Relaxed surfaces of Y4HfNi3O14 (R-3m)

Miller indices refer to the conventional cell with roughly a = 7.0 Å, c = 17.2 Å. A slab's termination, or an adsorbate's site, needn't be the most stable one. Unless it was free, the lattice is the bulk crystal's, which may come from another functional.

A (0001) slab (2 Hf, 6 Ni, 28 O and 8 Y atoms), relaxed in r2SCAN+U with the first 18 atoms held:
44
Lattice="7.0563 0 0 -3.5281 6.1109 0 0 0 25.3174" pbc="T T F"
O 2.076 1.199 11.193
O 4.98 1.199 11.193
O 3.528 3.713 11.193
Y 0 0 11.554
Ni 3.528 0 11.554
Ni -1.764 3.055 11.554
Ni 1.764 3.055 11.554
O 0 2.397 11.916
O -1.452 4.912 11.916
O 1.452 4.912 11.916
O 3.528 0.253 13.401
O 1.983 2.929 13.401
O 5.073 2.929 13.401
O 0 0 13.703
Y 0 2.037 14.43
Hf 3.528 2.037 14.43
Y -1.764 5.092 14.43
Y 1.764 5.092 14.43
O 0 2.191 7.756
O -1.631 5.015 7.756
O 1.631 5.015 7.756
O 3.528 2.037 7.905
Hf 0 4.074 8.502
Y 1.779 1.027 8.656
Y 5.277 1.027 8.656
Y 3.528 4.057 8.656
O 0 0 9.465
O -1.515 3.2 9.755
O 1.515 3.2 9.755
O 0 5.823 9.755
O 0 4.074 15.334
O 1.939 1.12 15.426
O 5.117 1.12 15.426
O 3.528 3.871 15.426
O 0 1.683 17.127
O -2.071 5.27 17.127
O 2.071 5.27 17.127
Ni 1.802 1.04 17.245
Ni 5.254 1.04 17.245
Ni 3.528 4.03 17.245
Y 0 4.074 17.45
O 3.528 0.423 17.631
O 2.13 2.844 17.631
O 4.926 2.844 17.631

A (11-20) slab (3 Hf, 9 Ni, 42 O and 12 Y atoms), relaxed in r2SCAN+U:
66
Lattice="7.048 0 0 -0.0166 9.9732 0 0 0 25.8844" pbc="T T F"
O 3.527 8.809 7.6
Y 5.494 7.96 7.755
O 4.37 1.573 8.043
Ni 1.977 7.901 8.028
O 0.398 8.74 8.034
O 5.52 2.281 8.358
O 1.601 6.293 8.692
O 5.236 6.238 9.022
Hf 3.504 0.106 9.316
O 1.649 0.748 9.425
O 5.242 3.228 9.391
O 1.734 3.711 9.383
Y 0.028 4.946 9.53
O 5.392 9.127 9.519
Ni 0.032 9.902 9.547
Y 3.393 4.97 9.575
O 3.2 8.668 10.841
O 6.684 1.162 10.899
O 3.858 1.327 10.921
O 0.378 8.68 10.961
Y 1.68 2.382 11.074
Ni 5.298 2.466 11.222
Y 5.213 7.437 11.168
Ni 1.77 7.515 11.192
O 0.334 6.251 11.312
O 6.728 3.649 11.428
O 3.166 6.188 11.403
O 3.984 3.832 11.475
Y 3.544 0.028 12.942
O 1.758 1.234 12.942
O 5.344 1.686 12.942
O 1.919 4.137 12.942
Hf 0.082 4.989 12.942
Ni 3.57 4.978 12.942
O 5.224 5.855 12.942
O 1.817 8.244 12.942
O 5.254 8.655 12.942
Y 0.018 9.905 12.942
O 3.984 3.832 14.41
O 6.728 3.649 14.456
O 3.166 6.188 14.481
O 0.334 6.251 14.573
Ni 5.298 2.466 14.663
Y 5.213 7.437 14.716
Ni 1.77 7.515 14.692
Y 1.68 2.382 14.811
O 0.378 8.68 14.924
O 6.684 1.162 14.986
O 3.858 1.327 14.964
O 3.2 8.668 15.043
Y 3.393 4.97 16.309
Ni 0.032 9.902 16.337
Y 0.028 4.946 16.354
O 5.392 9.127 16.365
O 1.649 0.748 16.46
O 5.242 3.228 16.493
O 1.734 3.711 16.502
Hf 3.504 0.106 16.568
O 5.236 6.238 16.863
O 1.601 6.293 17.192
O 5.52 2.281 17.526
O 4.37 1.573 17.842
Ni 1.977 7.901 17.856
O 0.398 8.74 17.851
Y 5.494 7.96 18.129
O 3.527 8.809 18.284

A (10-11) slab (2 Hf, 6 Ni, 28 O and 8 Y atoms), relaxed in r2SCAN+U with the first 19 atoms held:
44
Lattice="7.048 0 0 -3.5157 6.1085 0 0 0 25.4491" pbc="T T F"
O 1.653 1.335 11.042
O 0.398 3.846 11.04
O 3.2 4.01 11.042
Ni 0 2.038 11.539
Hf 3.524 2.038 11.539
Y -1.758 5.092 11.539
Ni 1.766 5.092 11.539
O 3.848 0.066 12.037
O 6.65 0.23 12.039
O 5.395 2.741 12.037
O 0.398 2.168 13.41
O 1.851 4.682 13.41
O 3.2 2.225 13.565
O -1.763 5.095 13.702
Y 0 0 14.419
Y 3.524 0 14.419
Y -1.758 3.054 14.419
Ni 1.766 3.054 14.419
O 5.295 1.014 15.137
O 3.877 0.118 7.814
O 5.364 2.69 7.814
O 6.777 0.157 7.914
O 1.797 3.037 7.888
Y 1.775 1.033 8.623
Y 3.523 4.055 8.623
Ni 5.283 1.02 8.711
Y 0.069 4.036 8.655
O -1.721 5.071 9.387
O 3.856 1.846 9.572
O -0.377 1.9 9.71
O 1.698 5.487 9.71
O 0.33 3.884 15.281
O 1.694 1.409 15.374
O 3.156 3.938 15.374
O -3.154 5.899 16.841
O -1.843 3.401 16.938
O -0.335 6.009 16.938
Ni 1.765 1.082 17.202
Hf 0.125 4.003 17.203
Ni 3.475 4.039 17.202
Y 5.334 0.991 17.346
O 3.099 2.283 17.723
O 0.301 2.09 17.813
O 1.871 4.805 17.813

A (10-17) slab (5 Hf, 15 Ni, 70 O and 20 Y atoms), relaxed in r2SCAN+U with the first 44 atoms held:
110
Lattice="7.0563 0 0 -3.5281 15.375 0 0 0 27.4392" pbc="T T F"
O -1.452 14.128 11.586
O 1.452 14.128 11.586
Y 0 0 11.699
Ni 3.528 0 11.699
Y -1.764 7.688 11.699
Y 1.764 7.688 11.699
O 2.076 1.247 11.812
O 4.98 1.247 11.812
O 3.528 6.471 11.993
O 0 6.124 12.178
O -1.983 11.733 12.222
O 1.983 11.733 12.222
Ni 1.764 2.834 12.842
Ni 5.292 2.834 12.842
O 3.528 3.579 12.753
Y 0 10.521 12.842
Hf 3.528 10.521 12.842
O 0 2.088 12.931
O -1.983 9.309 13.463
O 1.983 9.309 13.463
O 0 14.919 13.507
O 3.528 14.571 13.691
O 1.452 4.42 13.872
O 5.604 4.42 13.872
Ni 0 5.667 13.985
Y 3.528 5.667 13.985
Y -1.764 13.355 13.985
Y 1.764 13.355 13.985
O -1.452 6.914 14.098
O 1.452 6.914 14.098
O 0 12.138 14.279
O 1.983 2.026 14.508
O 5.073 2.026 14.508
O 3.528 11.791 14.464
O 0 9.246 15.039
Y 0 0.813 15.128
Hf 3.528 0.813 15.128
Ni -1.764 8.501 15.128
Ni 1.764 8.501 15.128
O 3.528 7.755 15.217
O -1.545 14.976 15.748
O 1.545 14.976 15.748
O 0 5.211 15.792
O 3.528 4.864 15.977
O 1.884 0.315 7.721
O 5.172 0.315 7.721
Y 3.528 14.442 8.384
Hf 0 14.708 8.36
O -1.508 13.357 8.905
O 1.508 13.357 8.905
O 3.528 3.234 9.036
O 0 3.436 8.964
Y 1.75 2.058 9.345
Y 5.306 2.058 9.345
O 2.056 8.724 9.38
O 5 8.724 9.38
Y 0 9.977 9.409
O -2.117 11.016 9.53
O 2.117 11.016 9.53
Ni 3.528 9.77 9.603
O 0 0.709 9.706
O 3.528 0.48 9.93
O 1.628 6.051 10.044
O 5.429 6.051 10.044
Hf 0 4.898 10.385
Y 3.528 4.814 10.514
Ni -1.758 12.56 10.544
Ni 1.758 12.56 10.544
O 3.528 13.289 10.461
O 0 11.83 10.666
O 1.518 3.629 11.211
O 5.538 3.629 11.211
O 0 9 11.292
O 3.528 9.212 11.278
Y 1.701 3.72 16.108
Y 5.355 3.72 16.108
O -2.081 10.085 16.17
O 2.081 10.085 16.17
Ni 3.528 11.325 16.318
Y 0 11.382 16.381
O -2.071 12.575 16.383
O 2.071 12.575 16.383
O 0 2.367 16.717
O 3.528 2.094 16.777
O -1.536 7.657 16.785
O 1.536 7.657 16.785
Ni -1.732 14.144 17.312
Ni 1.732 14.144 17.312
Y 3.528 6.581 17.425
O 0 13.495 17.416
O 3.528 14.792 17.408
Hf 0 6.549 17.589
O 1.615 5.222 18.013
O 5.441 5.222 18.013
O 3.528 10.856 18.122
O 0 10.573 18.344
O 2.123 0.177 18.409
O 4.933 0.177 18.409
Y -1.797 9.353 18.374
Y 1.797 9.353 18.374
Ni 3.528 1.371 18.458
Y 0 1.454 18.659
O 2.085 2.43 18.927
O 4.972 2.43 18.927
O 3.528 8.105 18.905
O 0 7.865 19.01
Ni 1.84 4.124 19.433
Ni 5.216 4.124 19.433
O 0 3.661 19.679
O 3.528 4.537 19.827
